Relaxed point defects in LuBr3Sb (P-3)

Each is one defect in a periodic cell, named by the atoms that it adds and removes. Nearby atoms may have rearranged, and its site needn't be the most stable one. Unless it was free, the lattice is the bulk crystal's, which may come from another functional.

One interstitial Sb atom (Br54Lu18Sb19, charge -1), relaxed in r2SCAN+rVV10:
91
Lattice="10.4248 6.0188 0 0 12.0375 0 0 0 24.1781" pbc="T T T"
Lu 0.006 7.948 0.026
Lu 6.96 7.952 0.022
Lu 3.496 9.958 0.024
Lu 10.418 9.96 -0.002
Lu 3.481 13.966 0.03
Lu 6.966 15.954 -0.001
Br 2.241 3.841 1.544
Br 5.917 5.919 1.532
Br 2.277 8.043 1.556
Br 9.21 8.073 1.581
Br 5.747 9.852 1.584
Br 2.471 11.953 1.597
Br 9.374 11.954 1.556
Br 5.753 14.054 1.563
Br 9.198 15.846 1.588
Br 4.309 3.873 4.519
Br 4.698 7.644 4.514
Br 8.215 5.884 4.602
Br 1.172 5.99 4.611
Br 1.16 1.716 4.675
Br 1.027 9.856 4.71
Br 8.086 13.579 4.809
Br 7.941 9.961 4.89
Br 4.701 11.943 4.905
Lu 6.935 7.774 6.124
Lu 3.422 5.877 6.182
Lu 10.355 13.838 6.235
Lu 3.425 13.953 6.228
Lu 10.4 17.87 6.273
Lu 6.822 11.818 6.759
Br 5.818 14.324 7.472
Br 5.552 9.505 7.613
Br 5.707 5.854 7.679
Br 2.34 3.914 7.761
Br 9.104 7.681 7.822
Br 2.235 7.759 7.766
Br 2.217 12.061 7.849
Br 9.368 15.861 7.815
Br 9.362 11.906 7.878
Sb 6.324 12.019 9.902
Sb 4.13 13.569 10.65
Sb 4.666 8.221 11.029
Sb 1.082 10.221 11.158
Sb 1.087 6.203 11.425
Sb 8.089 14.131 11.385
Sb 0.964 2.252 11.516
Sb 4.586 4.623 11.469
Sb 8.489 9.932 11.539
Sb 8.115 6.073 11.567
Sb 5.691 10.551 12.227
Sb 2.68 12.09 12.601
Sb 2.411 8.308 12.801
Sb 5.692 14.51 12.926
Sb 2.283 4.241 13.111
Sb 5.751 6.638 13.118
Sb 9.243 12.189 13.13
Sb 9.483 16.19 13.174
Sb 9.267 7.918 13.377
Br 4.678 11.93 16.35
Br 1.078 2.041 16.442
Br 4.662 4.18 16.387
Br 1.172 5.984 16.436
Br 8.117 5.953 16.444
Br 4.484 8.068 16.431
Br 8.147 10.143 16.386
Br 1.218 10.181 16.393
Br 7.935 14.089 16.377
Lu 10.404 6.038 17.947
Lu 6.921 12.06 17.913
Lu 6.902 4.036 17.964
Lu 3.444 6.059 17.965
Lu 3.45 10.075 17.965
Lu 10.398 10.059 17.956
Br 2.228 4.15 19.527
Br 5.689 5.925 19.55
Br 9.365 8.042 19.516
Br 2.416 8.061 19.537
Br 5.719 10.175 19.513
Br 2.219 11.957 19.544
Br 9.158 11.956 19.513
Br 5.873 14.044 19.503
Br 9.185 16.162 19.503
Br 1.229 2.03 22.635
Br 4.697 3.822 22.632
Br 8.006 5.949 22.639
Br 1.04 5.954 22.626
Br 4.713 8.066 22.626
Br 8.163 9.849 22.619
Br 4.517 11.97 22.635
Br 8.197 14.075 22.605
Br 1.224 9.865 22.656

One interstitial Sb atom (Br54Lu18Sb19, charge -3), relaxed in r2SCAN+rVV10:
91
Lattice="10.4248 6.0188 0 0 12.0375 0 0 0 24.1781" pbc="T T T"
Lu 3.467 2.056 0.045
Lu 6.913 4.036 0.026
Lu 6.931 8.07 0.007
Lu 10.388 10.063 0.02
Lu 10.414 14.092 0.039
Br 5.873 6.052 1.546
Br 2.265 8.183 1.531
Br 5.692 9.991 1.497
Br 2.237 3.967 1.558
Br 9.178 8.167 1.57
Br 2.438 12.055 1.564
Br 9.366 12.07 1.572
Br 5.728 14.163 1.586
Br 9.176 15.98 1.581
Br 1.473 6.425 4.517
Br 7.599 10.029 4.528
Br 8.2 6.161 4.637
Br 1.24 1.951 4.712
Br 4.521 4.013 4.682
Br 4.728 7.897 4.682
Br 1.011 9.959 4.812
Br 4.821 12.156 4.88
Br 8.171 13.957 4.867
Lu 6.969 8.056 6.243
Lu 0.028 12.017 6.233
Lu 3.487 6.034 6.265
Lu 3.527 14.031 6.292
Lu 10.343 13.878 6.581
Br 9.817 11.126 6.702
Lu 7.208 12.072 6.655
Br 5.784 6.092 7.769
Br 9.191 7.856 7.833
Br 2.241 12.174 7.848
Br 9.365 16.216 7.845
Br 2.55 4.029 7.882
Br 2.377 7.935 7.864
Br 5.936 9.953 7.918
Br 5.627 14.017 7.94
Sb 8.928 12.895 9.028
Sb 8.232 10.153 11.089
Sb 1.149 6.135 11.174
Sb 1.027 10.029 11.205
Sb 1.121 2.014 11.347
Sb 8.014 6.084 11.289
Sb 4.652 8.025 11.26
Sb 4.506 12.079 11.321
Sb 7.763 14.148 11.37
Sb 4.61 3.946 11.458
Sb 5.909 10.062 12.782
Sb 9.258 12.153 12.83
Sb 2.32 8.124 12.882
Sb 9.17 8.101 12.915
Sb 9.198 16.097 12.885
Sb 2.169 4.104 12.957
Sb 5.747 6.047 12.99
Sb 2.237 11.998 12.967
Sb 5.269 13.95 13.298
Br 1.059 2.013 16.317
Br 4.678 4.134 16.342
Br 8.154 5.937 16.326
Br 1.205 5.962 16.34
Br 4.517 8.047 16.325
Br 8.167 10.132 16.319
Br 4.667 11.925 16.328
Br 7.994 14.062 16.329
Br 1.188 10.095 16.371
Lu 6.933 12.032 17.846
Lu 0.007 4.02 17.852
Lu 6.947 4.023 17.869
Lu 3.471 6.047 17.872
Lu 10.421 6.031 17.854
Lu 3.48 10.035 17.887
Br 9.189 11.929 19.434
Br 5.916 14.043 19.443
Br 2.247 4.142 19.455
Br 5.723 5.919 19.46
Br 2.438 8.031 19.476
Br 9.402 8.035 19.451
Br 5.73 10.158 19.477
Br 2.241 11.945 19.451
Br 9.191 16.189 19.464
Br 1.205 2.143 22.64
Br 4.68 3.922 22.602
Br 0.998 6.065 22.625
Br 7.97 6.05 22.633
Br 4.676 8.153 22.591
Br 8.157 9.945 22.589
Br 1.165 9.967 22.592
Br 4.473 12.106 22.601
Br 8.152 14.181 22.633
Lu 3.437 10.068 24.14

One interstitial Sb atom (Br54Lu18Sb19, charge -2, atomic moments summing to 0.5 μB), loosely relaxed in r2SCAN+rVV10:
91
Lattice="10.4248 6.0188 0 0 12.0375 0 0 0 24.1781" pbc="T T T"
Lu 3.453 2.043 0.043
Lu 6.932 4.041 0.023
Lu 6.924 8.062 0.011
Lu 10.401 10.073 0.027
Lu 10.406 14.082 0.036
Br 2.26 8.183 1.532
Br 5.695 9.978 1.52
Br 2.231 3.95 1.577
Br 5.887 6.05 1.557
Br 9.18 8.169 1.561
Br 2.43 12.056 1.577
Br 9.375 12.073 1.587
Br 5.72 14.175 1.575
Br 9.179 15.974 1.588
Br 1.439 6.433 4.556
Br 7.62 10.04 4.552
Br 1.224 1.936 4.708
Br 4.52 4.02 4.691
Br 8.205 6.152 4.66
Br 4.724 7.912 4.687
Br 1.002 9.948 4.848
Br 4.816 12.161 4.862
Br 8.183 13.956 4.891
Lu 3.49 6.044 6.266
Lu 6.969 8.048 6.252
Lu 0.025 12.019 6.258
Lu 3.506 14.037 6.274
Lu 7.156 12.063 6.619
Lu 10.351 13.897 6.602
Br 9.801 11.133 6.788
Br 5.782 6.087 7.781
Br 2.541 4.032 7.87
Br 2.37 7.92 7.907
Br 9.184 7.857 7.854
Br 5.93 9.946 7.924
Br 2.245 12.177 7.86
Br 5.609 14.018 7.932
Br 9.357 16.208 7.878
Sb 8.866 12.848 9.046
Sb 8.22 10.154 11.103
Sb 1.144 6.068 11.164
Sb 4.649 8.03 11.207
Sb 1.055 10.063 11.19
Sb 4.548 12.08 11.231
Sb 1.086 2.01 11.324
Sb 7.995 6.061 11.27
Sb 4.559 3.993 11.392
Sb 7.91 14.18 11.476
Sb 2.309 8.099 12.83
Sb 5.87 10.063 12.766
Sb 9.143 8.069 12.914
Sb 2.279 12.003 12.911
Sb 9.307 12.096 12.889
Sb 2.182 4.051 12.971
Sb 5.713 6.053 12.964
Sb 9.285 16.223 12.974
Sb 5.483 13.98 13.123
Br 1.028 2.02 16.312
Br 4.674 4.116 16.331
Br 1.198 5.954 16.337
Br 8.134 5.951 16.346
Br 4.505 8.048 16.316
Br 1.186 10.113 16.34
Br 8.147 10.124 16.325
Br 4.677 11.937 16.319
Br 7.975 14.06 16.316
Lu 6.938 4.021 17.874
Lu 3.467 6.04 17.863
Lu 10.415 6.03 17.856
Lu 3.463 10.041 17.869
Lu 10.416 10.044 17.859
Lu 6.936 12.037 17.856
Br 2.24 4.143 19.443
Br 2.239 11.948 19.443
Br 9.186 11.935 19.443
Br 5.916 14.043 19.448
Br 5.711 5.916 19.454
Br 2.439 8.03 19.455
Br 9.404 8.032 19.451
Br 5.71 10.162 19.456
Br 9.19 16.179 19.45
Br 1.21 2.161 22.629
Br 4.676 3.928 22.629
Br 0.999 6.062 22.62
Br 7.958 6.05 22.618
Br 4.683 8.171 22.592
Br 8.159 9.947 22.61
Br 1.182 9.95 22.602
Br 4.468 12.102 22.596
Br 8.158 14.185 22.624
Lu 3.45 10.077 24.155

One interstitial Br atom (Br55Lu18Sb18, charge +1), loosely relaxed in r2SCAN+rVV10:
91
Lattice="10.4248 6.0188 0 0 12.0375 0 0 0 24.1781" pbc="T T T"
Br 2.248 3.91 1.519
Br 5.911 6.016 1.523
Br 2.26 8.134 1.511
Br 9.212 8.133 1.517
Br 5.721 9.928 1.521
Br 2.426 12.035 1.513
Br 9.383 12.034 1.511
Br 5.732 14.153 1.518
Br 9.205 15.953 1.516
Br 1.254 6.116 4.601
Br 7.938 9.981 4.633
Br 4.647 12.086 4.64
Br 8.148 13.926 4.61
Br 1.156 1.888 4.672
Br 4.49 3.995 4.66
Br 8.119 6.095 4.68
Br 4.676 7.914 4.707
Br 1.042 10.03 4.653
Lu 10.417 14.009 6.147
Lu 3.453 5.99 6.218
Lu 6.939 8.01 6.243
Lu 6.933 12.026 6.153
Lu 3.436 14.005 6.174
Lu 10.383 18.019 6.214
Br 9.264 12.002 7.615
Br 5.703 13.935 7.711
Br 9.353 15.981 7.74
Br 2.404 3.968 7.783
Br 5.689 6.118 7.832
Br 2.215 7.891 7.798
Br 5.95 10.052 7.816
Br 2.214 12.12 7.794
Br 9.166 7.834 7.863
Br 8.005 13.754 10.368
Sb 4.452 4.438 11.145
Sb 1.676 6.019 11.126
Sb 4.834 8.376 11.061
Sb 8.444 10.039 11.07
Sb 4.476 12.295 11.1
Sb 1.079 1.861 11.271
Sb 0.847 9.795 11.327
Sb 8.049 5.615 11.351
Sb 6.055 10.434 12.664
Sb 9.104 7.862 12.809
Sb 2.243 11.819 12.828
Sb 5.671 6.332 12.879
Sb 2.632 8.068 12.855
Sb 7.885 13.636 12.908
Sb 10.027 11.47 13.019
Sb 4.957 14.383 13.043
Sb 2.192 3.769 13.13
Sb 9.312 16.089 13.401
Br 1.017 2.038 16.265
Br 4.731 4.212 16.319
Br 1.264 5.993 16.324
Br 1.239 10.167 16.347
Br 8.198 10.22 16.256
Br 4.718 11.955 16.3
Br 7.982 14.092 16.331
Br 8.128 6.014 16.391
Br 4.554 8.09 16.351
Lu 0.01 0.046 17.901
Lu 0.02 4.061 17.865
Lu 6.949 4.072 17.947
Lu 3.501 6.089 17.922
Lu 3.49 10.082 17.92
Lu 6.954 12.05 17.906
Br 2.278 4.14 19.408
Br 9.405 8.088 19.426
Br 2.275 12.011 19.435
Br 9.229 11.978 19.42
Br 5.909 14.065 19.437
Br 9.236 16.181 19.44
Br 5.733 5.953 19.497
Br 2.437 8.076 19.459
Br 5.761 10.158 19.452
Br 1.226 2.117 22.562
Br 4.688 3.908 22.574
Br 1.035 6.027 22.563
Br 7.99 6.028 22.572
Br 4.7 8.133 22.569
Br 1.213 9.932 22.567
Br 8.162 9.926 22.569
Br 4.515 12.048 22.57
Br 8.172 14.154 22.563
Lu 3.472 2.007 24.141
Lu -0.001 4.014 24.126
Lu 6.95 4.016 24.132
Lu 6.949 8.026 24.145
Lu 3.473 10.036 24.128
Lu 10.423 14.047 24.135

One interstitial Br atom (Br55Lu18Sb18, charge +3), relaxed in r2SCAN+rVV10:
91
Lattice="10.4248 6.0188 0 0 12.0375 0 0 0 24.1781" pbc="T T T"
Lu 6.956 8.037 -0.002
Br 2.261 3.914 1.568
Br 5.945 6.031 1.589
Br 2.261 8.166 1.582
Br 9.209 8.157 1.581
Br 5.737 9.944 1.567
Br 2.46 12.05 1.571
Br 9.413 12.05 1.576
Br 5.736 14.17 1.571
Br 9.217 15.961 1.574
Br 1.22 1.99 4.835
Br 4.577 4.089 4.776
Br 1.268 6.175 4.801
Br 4.756 8.033 4.828
Br 8.069 10.083 4.831
Br 4.691 12.162 4.808
Br 8.208 14.007 4.791
Br 8.208 6.166 4.889
Br 1.131 10.128 4.854
Lu 3.514 2.084 6.286
Lu 3.549 6.099 6.294
Lu 0.051 8.093 6.285
Lu 6.964 12.095 6.279
Lu 0.057 0.08 6.384
Lu 7 8.106 6.37
Br 2.556 4.099 7.936
Br 9.23 12.197 7.947
Br 5.796 14.057 7.863
Br 5.75 6.237 8.004
Br 2.272 7.951 7.955
Br 9.237 7.967 8.033
Br 5.963 10.137 7.984
Br 2.305 12.29 8.035
Br 9.467 16.083 7.977
Sb 0.895 5.598 10.882
Sb 7.929 13.615 10.91
Sb 1.237 2.507 11.098
Sb 0.363 8.739 11.135
Sb 8.381 5.816 11.205
Sb 4.382 8.137 11.156
Sb 5.076 12.295 11.166
Sb 4.796 4.201 11.367
Sb 7.894 9.597 11.368
Br 1.756 10.999 11.949
Sb 9.119 11.731 12.747
Sb 5.988 6.335 12.78
Sb 2.239 7.418 12.971
Sb 9.537 7.805 12.953
Sb 5.52 10.077 12.98
Sb 3.025 13.194 12.966
Sb 8.851 15.666 13.058
Sb 2.543 4.365 13.174
Sb 6.01 14.368 13.205
Br 1.242 10.238 16.023
Br 4.686 4.153 16.145
Br 8.162 5.837 16.108
Br 4.389 8.007 16.101
Br 1.025 2.042 16.204
Br 1.132 5.918 16.247
Br 8.147 10.144 16.183
Br 4.694 11.95 16.185
Br 8.01 13.995 16.28
Lu 6.935 4.003 17.833
Lu 3.426 6.03 17.822
Lu 10.403 6.008 17.761
Lu 3.425 10.034 17.758
Lu 10.373 10.012 17.866
Lu 6.915 12.002 17.868
Br 2.252 4.097 19.328
Br 5.721 5.962 19.283
Br 2.363 8.046 19.291
Br 9.314 7.97 19.305
Br 5.671 10.065 19.3
Br 2.223 11.93 19.288
Br 5.84 14.047 19.324
Br 9.21 16.142 19.305
Br 9.158 11.904 19.397
Br 1.233 2.135 22.58
Br 4.712 3.912 22.588
Br 1.034 6.035 22.591
Br 7.976 6.035 22.585
Br 4.708 8.147 22.588
Br 1.235 9.923 22.58
Br 8.182 9.92 22.588
Br 4.499 12.051 22.573
Br 8.188 14.178 22.587
Lu 3.482 2.017 24.165
Lu 0.008 4.022 24.17
Lu 6.961 4.027 24.174
Lu 0.01 8.041 24.175
Lu 3.484 10.043 24.164

One interstitial Br atom (Br55Lu18Sb18, charge -1), relaxed in r2SCAN+rVV10:
91
Lattice="10.4248 6.0188 0 0 12.0375 0 0 0 24.1781" pbc="T T T"
Lu 3.474 2.005 0.022
Lu 6.95 8.025 0.002
Br 5.897 6.01 1.533
Br 2.273 8.118 1.489
Br 9.22 8.12 1.534
Br 5.733 9.943 1.536
Br 9.373 12.027 1.491
Br 9.204 15.964 1.489
Br 2.24 3.902 1.559
Br 2.452 12.024 1.561
Br 5.736 14.165 1.556
Br 1.301 6.242 4.462
Br 0.875 10.025 4.453
Br 8.248 13.801 4.469
Br 8.102 6.125 4.651
Br 4.74 7.978 4.659
Br 8.026 9.966 4.661
Br 1.318 1.9 4.812
Br 4.464 3.928 4.811
Br 4.653 12.224 4.811
Lu 0.009 8.016 6.114
Lu 10.415 18.016 6.148
Lu 3.461 6.049 6.153
Lu 6.989 12.037 6.158
Lu 6.958 8.02 6.284
Lu 3.477 14.036 6.705
Br 2.274 11.604 7.483
Br 2.04 4.267 7.554
Br 6.161 14.167 7.557
Br 2.24 7.981 7.704
Br 9.27 12.129 7.699
Br 9.354 15.994 7.695
Br 5.645 6.171 7.834
Br 9.213 7.799 7.843
Br 6.018 10.075 7.842
Br 3.444 13.983 9.417
Sb 1.219 10.121 11.167
Sb 1.145 6.035 11.273
Sb 8.135 14.048 11.25
Sb 0.963 2.069 11.384
Sb 4.665 4.102 11.405
Sb 4.796 11.891 11.375
Sb 8.009 6.064 11.514
Sb 4.722 7.976 11.525
Sb 8.085 9.96 11.534
Sb 2.227 8.103 12.909
Sb 2.361 12.092 12.875
Sb 5.839 14.035 12.939
Sb 9.382 16.01 12.896
Sb 2.277 4.042 12.965
Sb 9.28 12.087 12.977
Sb 9.222 7.973 13.238
Sb 5.793 9.979 13.239
Sb 5.772 5.986 13.262
Br 1.224 10.142 16.35
Br 1.076 2.016 16.385
Br 4.664 4.062 16.406
Br 1.215 5.93 16.368
Br 8.171 5.898 16.374
Br 4.495 8.025 16.371
Br 8.176 10.144 16.364
Br 4.677 11.971 16.384
Br 7.998 14.055 16.367
Lu 0.004 4.019 17.919
Lu 6.945 4.009 17.929
Lu 3.472 6.014 17.92
Lu 3.47 10.04 17.916
Lu 0.009 12.037 17.91
Lu 6.952 12.044 17.91
Br 2.246 4.134 19.501
Br 5.73 5.925 19.483
Br 2.441 8.026 19.482
Br 9.387 8.022 19.472
Br 5.735 10.138 19.471
Br 2.25 11.929 19.496
Br 9.202 11.935 19.485
Br 5.93 14.035 19.501
Br 9.211 16.162 19.484
Br 1.235 2.097 22.605
Br 4.673 3.898 22.605
Br 1.041 6.016 22.585
Br 7.969 6.028 22.589
Br 4.71 8.142 22.59
Br 1.22 9.931 22.585
Br 8.172 9.905 22.59
Br 4.514 12.058 22.605
Br 8.164 14.145 22.583
Lu 6.94 4.011 24.149
Lu -0.001 8.025 24.142
Lu 0.006 4.004 24.153
Lu 3.48 10.039 24.153

Lu in place of one Sb atom (Br54Lu19Sb17, charge +2), loosely relaxed in r2SCAN+rVV10:
90
Lattice="10.4248 6.0188 0 0 12.0375 0 0 0 24.1781" pbc="T T T"
Lu 3.523 2.042 0.006
Lu 0.049 4.044 0.018
Lu 0.048 8.057 0.018
Lu 6.998 8.062 0.01
Lu 3.525 10.068 0.009
Br 2.316 3.961 1.58
Br 5.99 6.061 1.601
Br 2.297 8.202 1.612
Br 9.243 8.19 1.616
Br 5.794 9.995 1.567
Br 2.515 12.082 1.607
Br 9.453 12.076 1.613
Br 5.779 14.219 1.589
Br 9.268 16.025 1.555
Br 1.365 2.203 4.741
Br 4.731 4.381 4.722
Br 4.849 8.281 4.748
Br 8.149 10.323 4.726
Br 4.872 12.454 4.746
Br 8.343 14.325 4.733
Br 1.356 6.397 4.784
Br 8.301 6.387 4.802
Br 1.233 10.373 4.757
Lu 3.644 2.391 6.164
Lu 7.187 12.376 6.175
Lu 0.144 0.307 6.28
Lu 3.633 6.366 6.283
Lu 7.095 8.331 6.273
Lu 0.189 8.355 6.285
Br 9.372 8.261 7.795
Br 2.684 4.311 7.886
Br 5.848 6.554 7.936
Br 2.429 8.254 7.856
Br 6.056 10.514 7.938
Br 2.587 12.52 7.937
Br 9.325 12.52 7.898
Br 5.914 14.277 7.867
Br 9.673 16.387 7.945
Lu 4.872 12.535 9.949
Sb 7.882 5.69 11.082
Sb 0.616 1.988 11.187
Sb 8.273 9.614 11.193
Sb 1.173 6.096 11.279
Sb 4.187 7.696 11.415
Sb 1.057 9.515 11.38
Sb 4.415 3.228 11.594
Sb 7.481 13.482 11.59
Sb 5.493 10.375 11.963
Sb 2.678 12.009 11.955
Sb 5.681 5.565 12.849
Sb 8.896 15.748 12.831
Sb 1.923 3.846 12.92
Sb 9.275 11.665 12.921
Sb 8.935 7.561 13.042
Sb 2.172 7.871 13.371
Sb 5.225 13.142 13.446
Br 0.921 1.819 16.279
Br 4.624 3.937 16.299
Br 1.15 5.739 16.349
Br 8.098 5.704 16.316
Br 1.184 9.988 16.333
Br 8.075 9.964 16.319
Br 7.845 13.825 16.281
Br 4.457 7.862 16.375
Br 4.571 11.729 16.474
Lu 3.42 5.819 17.927
Lu 10.346 9.84 17.906
Lu 6.886 15.852 17.91
Lu 10.348 17.878 17.918
Lu 3.382 9.818 18.027
Lu 6.881 11.833 17.968
Br 2.198 3.897 19.442
Br 5.691 5.744 19.44
Br 9.169 11.774 19.449
Br 9.149 15.954 19.445
Br 2.362 7.79 19.517
Br 9.301 7.849 19.453
Br 5.682 9.931 19.525
Br 2.153 11.768 19.503
Br 5.872 13.872 19.494
Br 4.73 3.941 22.627
Br 1.076 6.046 22.639
Br 8.018 6.063 22.609
Br 1.262 9.949 22.638
Br 8.215 9.955 22.637
Br 4.545 12.072 22.622
Br 1.243 2.112 22.663
Br 4.718 8.123 22.67
Br 8.205 14.154 22.652
Lu 7.001 4.055 24.17

Lu in place of one Sb atom (Br54Lu19Sb17, charge -2), loosely relaxed in r2SCAN+rVV10:
90
Lattice="10.4248 6.0188 0 0 12.0375 0 0 0 24.1781" pbc="T T T"
Lu 3.476 2.022 0.013
Lu -0.001 8.046 0.004
Lu 6.949 8.043 0.008
Lu 10.402 10.034 0.001
Br 5.88 6.021 1.547
Br 2.24 3.917 1.574
Br 2.245 8.137 1.582
Br 9.194 8.143 1.59
Br 5.708 9.938 1.565
Br 2.415 12.038 1.559
Br 9.364 12.045 1.556
Br 5.717 14.165 1.596
Br 9.185 15.959 1.558
Br 1.168 1.788 4.733
Br 1.154 6.018 4.717
Br 8.093 6.025 4.68
Br 4.603 7.758 4.7
Br 0.942 9.932 4.701
Br 7.881 9.923 4.718
Br 4.631 12.077 4.746
Br 4.469 3.879 4.819
Br 8.042 13.833 4.752
Lu 3.378 5.906 6.343
Lu 6.854 7.888 6.281
Lu 6.879 11.901 6.337
Lu 10.336 13.943 6.286
Lu 10.329 17.951 6.294
Lu 3.375 13.918 6.372
Br 9.118 7.842 7.803
Br 2.165 7.852 7.832
Br 5.76 9.879 7.79
Br 9.162 12.015 7.823
Br 9.253 15.945 7.79
Br 2.341 3.903 7.884
Br 5.647 6.011 7.869
Br 2.135 12.007 7.863
Br 5.582 13.65 8.037
Sb 4.562 8.254 11.144
Sb 8.006 10.223 11.127
Sb 8.184 14.161 11.057
Sb 1.03 2.064 11.181
Sb 7.963 6.027 11.15
Sb 1.112 10.196 11.161
Sb 1.249 6.017 11.269
Lu 5.693 12.399 11.259
Sb 4.574 3.752 11.36
Sb 2.88 12.149 12.202
Sb 5.6 6.094 12.7
Sb 2.267 8.191 12.814
Sb 9.246 12.172 12.771
Sb 2.213 3.94 12.947
Sb 9.322 7.699 12.991
Sb 5.907 9.924 13.004
Sb 9.523 16.766 13.108
Sb 6.335 14.511 13.24
Br 1.062 2.019 16.304
Br 1.237 5.948 16.319
Br 4.547 8.036 16.311
Br 1.26 10.181 16.282
Br 8.209 10.152 16.304
Br 4.754 11.962 16.299
Br 4.714 4.114 16.35
Br 8.121 5.978 16.405
Br 8.151 14.067 16.458
Lu 0.019 0.013 17.843
Lu 3.515 10.06 17.826
Lu 0.031 4.024 17.85
Lu 6.964 4.02 17.905
Lu 3.499 6.043 17.854
Lu 6.994 12.037 17.862
Br 2.467 8.059 19.425
Br 5.748 10.154 19.446
Br 2.277 11.938 19.429
Br 2.272 4.156 19.451
Br 5.719 5.91 19.488
Br 9.453 8.038 19.457
Br 9.22 11.887 19.487
Br 5.942 14.029 19.468
Br 9.228 16.211 19.483
Br 1.21 2.117 22.629
Br 4.67 3.914 22.601
Br 1.038 6.034 22.633
Br 7.982 6.035 22.631
Br 4.684 8.139 22.621
Br 1.201 9.936 22.593
Br 8.152 9.937 22.605
Br 4.508 12.054 22.631
Br 8.156 14.152 22.623
Lu 6.919 4.011 24.173
Lu 3.444 10.032 24.174

Lu in place of one Sb atom (Br54Lu19Sb17, charge +1, atomic moments summing to 0.5 μB), relaxed in r2SCAN+rVV10:
90
Lattice="10.4248 6.0188 0 0 12.0375 0 0 0 24.1781" pbc="T T T"
Br 2.249 3.894 1.576
Br 5.917 6.008 1.555
Br 2.257 8.136 1.568
Br 9.205 8.136 1.566
Br 5.727 9.915 1.567
Br 2.457 12.027 1.575
Br 9.395 12.029 1.568
Br 5.732 14.159 1.567
Br 9.193 15.93 1.57
Br 8.11 6.059 4.727
Br 4.642 7.856 4.747
Br 1.163 1.847 4.756
Br 4.525 3.926 4.846
Br 1.163 6.054 4.773
Br 0.981 9.984 4.755
Br 7.942 9.98 4.756
Br 4.665 12.115 4.835
Br 8.059 13.918 4.84
Lu 3.355 1.96 6.326
Lu 3.425 5.973 6.318
Lu 6.898 7.944 6.29
Lu 6.946 11.929 6.333
Lu 10.382 13.998 6.311
Lu 10.338 17.994 6.298
Br 9.157 7.884 7.847
Br 2.402 3.969 7.926
Br 5.684 6.071 7.894
Br 2.22 7.891 7.867
Br 5.889 9.946 7.916
Br 2.164 12.1 7.913
Br 9.163 12.114 7.927
Br 9.326 15.996 7.892
Br 5.559 13.679 8.159
Sb 1.317 10.059 11.041
Lu 5.046 12.819 10.987
Sb 4.626 8.15 11.133
Sb 1.003 2.127 11.245
Sb 8.109 6.036 11.169
Sb 4.584 3.937 11.349
Sb 1.217 6.114 11.258
Sb 8.278 9.988 11.255
Sb 8.04 13.966 11.367
Sb 5.741 10.351 12.544
Sb 2.557 12.133 12.545
Sb 5.803 6.1 12.822
Sb 9.411 16.105 12.759
Sb 2.38 8.163 12.88
Sb 2.227 4.068 12.964
Sb 9.203 7.952 13.001
Sb 9.372 12.007 12.97
Sb 5.997 14.443 13.361
Br 1.043 1.982 16.271
Br 8.168 5.84 16.286
Br 1.232 5.91 16.317
Br 4.523 7.999 16.298
Br 1.247 10.134 16.258
Br 8.181 10.111 16.283
Br 4.73 11.909 16.288
Br 4.685 4.09 16.355
Br 8.067 14.007 16.376
Lu 0.013 3.977 17.864
Lu 3.482 6.017 17.908
Lu 3.482 10.019 17.858
Lu 0.008 12.004 17.851
Lu 6.962 11.986 17.894
Lu 6.957 16.01 17.919
Br 2.26 4.096 19.435
Br 5.748 5.901 19.449
Br 2.436 8.028 19.434
Br 9.395 7.987 19.408
Br 5.731 10.094 19.433
Br 2.262 11.922 19.409
Br 9.216 11.875 19.446
Br 5.919 13.995 19.449
Br 9.23 16.141 19.442
Br 1.224 2.102 22.611
Br 4.691 3.898 22.605
Br 1.048 6.02 22.615
Br 8 6.02 22.609
Br 4.698 8.123 22.607
Br 1.217 9.924 22.613
Br 8.173 9.916 22.604
Br 4.514 12.039 22.61
Br 8.177 14.139 22.605
Lu 0.003 4.01 24.162
Lu 0.001 8.022 24.173
Lu 6.951 8.021 24.166
Lu 3.478 10.028 24.163
Lu 3.476 14.04 24.175
Lu 6.952 16.046 24.153
